Relaxed structures from a DFT study of Mo(C6H6)2 adsorbed on bare monoclinic WO3(001)

They can include metastable forms and reference structures, such as a clean host or a free molecule. Learned potentials proposed many of the starting structures, and made any amorphous part.

A slab (C12H12MoO96W32, net moment 2 μB), relaxed in r2SCAN+rVV10 with the first 64 atoms held:
153
Lattice="10.4162 0 0 -0.0416 10.4161 0 0 0 37" pbc="T T F"
O 4.424 1.112 5
O 9.318 1.441 5.007
O 9.612 6.32 5
O 4.089 6.649 5.007
W 4.149 1.048 6.661
W 9.277 1.123 6.662
O 8.126 4.812 6.746
O 2.88 4.854 6.699
W 4.048 6.331 6.662
W 9.336 6.256 6.661
O 2.897 10.02 6.746
O 8.067 10.062 6.699
O 2.665 2.281 6.782
O 5.561 5.127 6.781
O 7.852 7.489 6.782
O 0.332 10.335 6.781
O 7.856 2.3 7.171
O 0.109 2.528 7.24
O 5.28 2.561 7.194
O 0.368 5.108 7.168
O 2.628 7.508 7.171
O 5.297 7.737 7.24
O 0.051 7.769 7.194
O 5.555 10.316 7.168
W 1.564 3.659 7.407
W 6.673 3.763 7.408
W 6.751 8.867 7.407
W 1.444 8.971 7.408
O 9.296 0.739 8.964
O 3.805 1.02 8.976
O 4.067 5.947 8.964
O 8.992 6.228 8.976
O 1.916 3.687 9.095
O 6.723 4.072 9.104
O 7.103 8.895 9.095
O 1.494 9.28 9.104
W 4.215 0.994 10.665
W 9.344 1.102 10.664
O 0.459 2.131 10.727
O 5.624 2.179 10.667
O 8.207 2.538 10.728
O 0.05 4.708 10.725
W 9.402 6.202 10.665
W 4.115 6.31 10.664
O 5.646 7.339 10.727
O 0.395 7.387 10.667
O 2.978 7.746 10.728
O 5.237 9.916 10.725
O 3.039 2.491 11.233
O 5.211 4.751 11.222
O 2.626 5.152 11.223
O 8.226 7.699 11.233
O -0.018 9.959 11.222
O 7.813 10.36 11.223
W 1.601 3.622 11.293
W 6.707 3.693 11.293
O 7.883 5.107 11.284
W 6.788 8.83 11.293
W 1.478 8.902 11.293
O 2.654 10.315 11.284
O 4.554 1.029 12.857
O 9.432 1.367 12.868
O 9.741 6.237 12.857
O 4.203 6.575 12.868
O 6.739 3.249 12.976
O 1.207 3.594 12.99
O 1.512 8.459 12.977
O 6.386 8.802 12.987
W 9.467 0.916 14.548
W 9.332 6.199 14.55
O 8.245 9.93 14.549
W 4.151 0.99 14.551
O 2.725 2.136 14.612
O 3.061 4.724 14.567
O 8.318 4.673 14.609
O 5.743 5.08 14.61
W 4.243 6.128 14.55
O 7.911 7.349 14.597
O 3.092 9.882 14.612
O 0.513 10.287 14.611
O 7.974 2.089 15.121
O 5.297 2.49 15.123
O 0.48 5.122 15.129
O 2.745 7.296 15.123
O 0.072 7.697 15.129
O 5.671 10.335 15.125
O 0.137 2.44 15.177
W 6.822 3.511 15.184
W 1.537 3.624 15.183
O 5.324 7.65 15.176
W 1.596 8.719 15.18
W 6.726 8.833 15.185
O 9.46 0.527 16.702
O 3.83 0.93 16.75
O 4.266 5.751 16.728
O 8.976 6.153 16.721
O 1.953 3.586 16.877
O 6.863 3.884 16.883
O 7.141 8.801 16.874
O 1.657 9.104 16.881
W 4.179 0.942 18.439
W 9.468 0.861 18.394
W 4.268 6.067 18.424
W 9.353 6.164 18.404
O 8.275 2.3 18.624
O 0.202 4.777 18.622
O 0.382 7.349 18.559
O 3.066 7.513 18.643
O 0.429 2.108 18.673
O 5.598 2.135 18.656
O 5.641 7.311 18.703
O 5.391 9.974 18.683
O 3.049 2.31 19.114
W 1.594 3.576 19.147
O 5.426 4.754 19.112
O 8.105 4.947 19.134
O 2.857 4.995 19.081
O 8.267 7.53 19.108
W 1.639 8.686 19.136
O 0.197 9.966 19.065
O 8.05 10.205 19.102
W 6.874 3.492 19.188
W 6.793 8.766 19.206
O 2.875 10.15 19.19
O 1.296 3.584 20.832
O 1.575 8.345 20.811
H 10.023 1.773 20.886
O 6.913 3.178 20.859
O 6.542 8.768 20.887
H 9.92 9.687 21.214
H 2.91 1.801 21.334
C 9.771 1.338 21.846
H 2.963 9.766 21.805
C 9.72 10.352 22.043
C 2.847 1.442 22.353
C 2.902 0.054 22.62
H 9.61 3.286 22.762
C 9.564 2.22 22.932
H 2.519 3.413 23.174
C 9.519 9.829 23.341
Mo 0.916 0.866 23.435
C 2.622 2.363 23.407
H 9.55 8.758 23.493
C 2.686 9.994 23.944
H 2.68 8.929 24.131
C 9.365 1.695 24.233
C 9.369 0.289 24.44
C 2.463 1.89 24.737
C 2.515 0.496 25.007
H 9.241 2.364 25.074
H 9.205 10.305 25.438
H 2.262 2.587 25.54
H 2.355 0.134 26.014

A slab (C12H12MoO96W32), relaxed in r2SCAN+rVV10 with the first 64 atoms held:
153
Lattice="10.4162 0 0 -0.0416 10.4161 0 0 0 37" pbc="T T F"
O 4.424 1.112 5
O 9.318 1.441 5.007
O 9.612 6.32 5
O 4.089 6.649 5.007
W 4.149 1.048 6.661
W 9.277 1.123 6.662
O 8.126 4.812 6.746
O 2.88 4.854 6.699
W 4.048 6.331 6.662
W 9.336 6.256 6.661
O 2.897 10.02 6.746
O 8.067 10.062 6.699
O 2.665 2.281 6.782
O 5.561 5.127 6.781
O 7.852 7.489 6.782
O 0.332 10.335 6.781
O 7.856 2.3 7.171
O 0.109 2.528 7.24
O 5.28 2.561 7.194
O 0.368 5.108 7.168
O 2.628 7.508 7.171
O 5.297 7.737 7.24
O 0.051 7.769 7.194
O 5.555 10.316 7.168
W 1.564 3.659 7.407
W 6.673 3.763 7.408
W 6.751 8.867 7.407
W 1.444 8.971 7.408
O 9.296 0.739 8.964
O 3.805 1.02 8.976
O 4.067 5.947 8.964
O 8.992 6.228 8.976
O 1.916 3.687 9.095
O 6.723 4.072 9.104
O 7.103 8.895 9.095
O 1.494 9.28 9.104
W 4.215 0.994 10.665
W 9.344 1.102 10.664
O 0.459 2.131 10.727
O 5.624 2.179 10.667
O 8.207 2.538 10.728
O 0.05 4.708 10.725
W 9.402 6.202 10.665
W 4.115 6.31 10.664
O 5.646 7.339 10.727
O 0.395 7.387 10.667
O 2.978 7.746 10.728
O 5.237 9.916 10.725
O 3.039 2.491 11.233
O 5.211 4.751 11.222
O 2.626 5.152 11.223
O 8.226 7.699 11.233
O -0.018 9.959 11.222
O 7.813 10.36 11.223
W 1.601 3.622 11.293
W 6.707 3.693 11.293
O 7.883 5.107 11.284
W 6.788 8.83 11.293
W 1.478 8.902 11.293
O 2.654 10.315 11.284
O 4.554 1.029 12.857
O 9.432 1.367 12.868
O 9.741 6.237 12.857
O 4.203 6.575 12.868
O 6.743 3.249 12.977
O 1.201 3.596 12.989
O 1.514 8.456 12.976
O 6.385 8.803 12.987
W 9.47 0.914 14.549
W 4.144 0.994 14.548
W 4.242 6.126 14.55
W 9.331 6.205 14.549
O 2.722 2.142 14.595
O 3.057 4.726 14.56
O 8.318 4.676 14.612
O 5.741 5.078 14.605
O 7.908 7.35 14.595
O 3.088 9.882 14.609
O 8.242 9.933 14.552
O 0.513 10.285 14.602
O 7.978 2.089 15.131
O 5.301 2.489 15.12
O 0.476 5.121 15.132
O 2.747 7.296 15.129
O 0.071 7.697 15.119
O 5.663 10.333 15.13
O 0.14 2.436 15.183
W 6.826 3.509 15.179
W 1.535 3.627 15.182
O 5.323 7.646 15.18
W 1.597 8.717 15.18
W 6.722 8.836 15.184
O 9.48 0.498 16.714
O 3.8 0.951 16.72
O 4.256 5.728 16.729
O 8.987 6.171 16.727
O 1.963 3.592 16.874
O 6.864 3.897 16.878
O 7.14 8.802 16.873
O 1.639 9.1 16.879
W 9.483 0.847 18.404
W 4.172 0.959 18.404
W 4.261 6.063 18.422
W 9.347 6.175 18.414
O 0.432 2.114 18.642
O 5.59 2.158 18.595
O 8.275 2.287 18.589
O 0.214 4.795 18.621
O 0.357 7.368 18.613
O 3.037 7.485 18.626
O 5.4 10.002 18.645
O 5.613 7.326 18.679
O 3.047 2.298 19.12
W 6.886 3.486 19.14
W 1.58 3.574 19.147
O 5.438 4.762 19.12
O 8.116 4.933 19.126
O 2.87 4.975 19.121
O 8.226 7.517 19.109
O 0.216 9.986 19.111
O 2.894 10.136 19.134
O 8.054 10.194 19.105
W 1.642 8.686 19.162
W 6.777 8.778 19.192
O 6.912 3.134 20.809
O 1.264 3.548 20.827
O 1.656 8.369 20.834
H 2.105 1.069 20.888
O 6.469 8.794 20.866
H 4.336 3.665 21.416
H 4.038 10.117 21.573
C 2.197 0.735 21.911
C 3.284 10.391 22.301
C 4.25 3.562 22.492
H 0.394 1.73 22.556
H 2.337 4.566 22.602
H 6.082 2.438 22.669
C 1.218 1.099 22.863
C 5.243 2.849 23.212
C 3.123 4.09 23.171
Mo 3.235 1.855 23.613
C 3.437 9.997 23.652
H 4.317 9.444 23.951
C 1.365 0.703 24.216
C 5.108 2.662 24.611
C 2.986 3.901 24.571
C 2.456 10.36 24.611
H 0.634 1.007 24.953
H 2.104 4.267 25.079
H 5.846 2.083 25.151
C 3.977 3.184 25.295
H 2.586 10.084 25.649
H 3.854 3.01 26.355
